Relaxed crystal structures

K2BiScTe4 (P2/m), relaxed in r2SCAN:
{"group": "P2/m", "cell": {"a": 7.75, "b": 4.43, "c": 8.543, "beta": 107.21}, "sites": [["Sc", "1a", 0, 0, 0], ["Bi", "1e", 0.5, 0.5, 0], ["K", "1f", 0, 0.5, 0.5], ["K", "1g", 0.5, 0, 0.5], ["Te", "2n", 0.2201, 0.5, 0.2007], ["Te", "2m", 0.7518, 0, 0.2077]]}

KBeScTe3 (Cmcm), relaxed in r2SCAN:
{"group": "Cmcm", "cell": {"a": 4.149, "b": 15.698, "c": 11.127}, "sites": [["K", "4c", 0, 0.7466, 0.25], ["Sc", "4a", 0, 0, 0], ["Be", "4c", 0, 0.4652, 0.25], ["Te", "4c", 0, 0.0616, 0.25], ["Te", "8f", 0, 0.378, 0.0667]]}

K2ScInTe4 (P2/m), relaxed in r2SCAN:
{"group": "P2/m", "cell": {"a": 7.6, "b": 4.326, "c": 8.554, "beta": 107.44}, "sites": [["Sc", "1a", 0, 0, 0], ["In", "1e", 0.5, 0.5, 0], ["K", "1f", 0, 0.5, 0.5], ["K", "1g", 0.5, 0, 0.5], ["Te", "2n", 0.2261, 0.5, 0.2012], ["Te", "2m", 0.7344, 0, 0.1974]]}

KZn2ScTe4 (P-3m1), relaxed in r2SCAN:
{"group": "P-3m1", "cell": {"a": 4.306, "c": 15.334}, "sites": [["Sc", "1a", 0, 0, 0], ["K", "1b", 0, 0, 0.5], ["Te", "2d", "1/3", "2/3", 0.1031], ["Zn", "2d", "1/3", "2/3", 0.2746], ["Te", "2d", "1/3", "2/3", 0.6628]]}

KCdScTe3 (Cmmm), relaxed in r2SCAN:
{"group": "Cmmm", "cell": {"a": 16.38, "b": 11.521, "c": 4.342}, "sites": [["K", "2a", 0, 0, 0], ["K", "2c", 0.5, 0, 0.5], ["Sc", "4e", 0.25, 0.25, 0], ["Cd", "4h", 0.2141, 0, 0.5], ["Te", "4g", 0.3237, 0, 0], ["Te", "8q", 0.129, 0.2069, 0.5]]}

KZnScTe3 (Cmmm), relaxed in r2SCAN:
{"group": "Cmmm", "cell": {"a": 16.253, "b": 11.268, "c": 4.243}, "sites": [["K", "2a", 0, 0, 0], ["K", "2c", 0.5, 0, 0.5], ["Sc", "4e", 0.25, 0.25, 0], ["Zn", "4h", 0.2189, 0, 0.5], ["Te", "4g", 0.32, 0, 0], ["Te", "8q", 0.1308, 0.1939, 0.5]]}

KZnScTe3 (Amm2), relaxed in r2SCAN:
{"group": "Amm2", "cell": {"a": 4.242, "b": 16.257, "c": 11.291}, "sites": [["K", "2a", 0, 0, 0], ["K", "2b", 0.5, 0, 0.5339], ["Sc", "4d", 0, 0.2495, 0.2459], ["Zn", "4e", 0.5, 0.2199, -0.0006], ["Te", "4d", 0, 0.3208, -0.0032], ["Te", "4e", 0.5, 0.1307, 0.1914], ["Te", "4e", 0.5, 0.1316, 0.8055]]}

KCdScTe3 (Cmcm), relaxed in PBEsol:
{"group": "Cmcm", "cell": {"a": 4.282, "b": 15.587, "c": 11.279}, "sites": [["K", "4c", 0, 0.7585, 0.25], ["Sc", "4a", 0, 0, 0], ["Cd", "4c", 0, 0.4615, 0.25], ["Te", "4c", 0, 0.0761, 0.25], ["Te", "8f", 0, 0.3722, 0.0397]]}
